AgGaSeSO8 (Cm)

AgGaSeSO8 was derived from AgGaSe2O8 (C2/m; itself a constructed crystal) by replacing 50% of the Se by S in an ordered pattern.

r2SCAN: meta-GGA DFT (VASP), gave the structure
HSE06: hybrid DFT (VASP), relaxed for itself
PBEsol: plane-wave DFT (VASP), relaxed for itself

Computing times, on virtual CPUs of a shared Intel Xeon server
Method | k-points | One run
r2SCAN (VASP) | 6×6×4 | 4.9 min on 2 CPUs
PBEsol (VASP) | 6×6×4 | 3.8 min on 1 CPU
MS2 (VASP) | 6×6×4 | 4.2 min on 2 CPUs
TASK (VASP) | 6×6×4 | 5.2 min on 1 CPU
DD-RSH-CAM (VASP) | 3×3×2 | 2.3 min on 8 CPUs
HSE06 (VASP) | 3×3×2 | 1.9 min on 16 CPUs
One run is the wall time to compute the 12-atom cell from scratch, at fixed geometry with those k-points, plus any analysis of its bands, orbitals and charges, which differs between methods. One run of DD-RSH-CAM (VASP) leaves out the run for its permittivity. Semilocal runs correct the energies, forces and stresses of HSE06 (VASP) for a coarse k-mesh, and a single run's time leaves them out.

The formation energy's elemental references include the S8 molecule. The HSE06 k-mesh is coarse, which can put its gap about 0.05 eV off.

Property | r2SCAN | HSE06 | PBEsol
Band gap (eV) | 2.26 | 3.93 | 1.37
Formation energy (eV/atom) | −1.191 | −1.149 | −1.114
Volume per atom (Å³) | 12.80 | 13.62 | 12.97
Harmonic-mean electron mass (m_e) | 0.492 | 0.487 | 0.488
Harmonic-mean hole mass (m_e) | n/a | 3.31 | n/a
Mean electronic permittivity | n/a | n/a | 3.43

In r2SCAN the gap is indirect; the valence edge is mainly Ag d and O p. In Quantum ESPRESSO, PBEsol gives a band gap of 1.49 eV (while in VASP it gives 1.37 eV). The hybrid DD-RSH-CAM in the program VASP disagrees on the band gap, giving 6.15 eV.

At 0 K, PBEsol finds it unstable against strain, though PBEsol in the program Quantum ESPRESSO finds no imaginary vibration at the zone centre.

The crystal is monoclinic (Cm). Its primitive cell in extended XYZ format, in Å:
12
Lattice="-0.0742 2.6439 -4.0038 -0.0742 -2.6439 -4.0038 -7.2576 0 -0.1145" pbc="T T T"
O -3.234 0 -1.966
O -3.961 0 -6.164
O -0.815 0 -2.353
O -6.77 0 -5.861
O -5.144 1.342 -4.207
O -2.281 -1.208 -3.822
O -2.281 1.208 -3.822
O -5.144 -1.342 -4.207
Ga -3.579 0 -0.063
S -2.124 0 -2.947
Se -5.296 0 -5.19
Ag -0.03 0 -0.065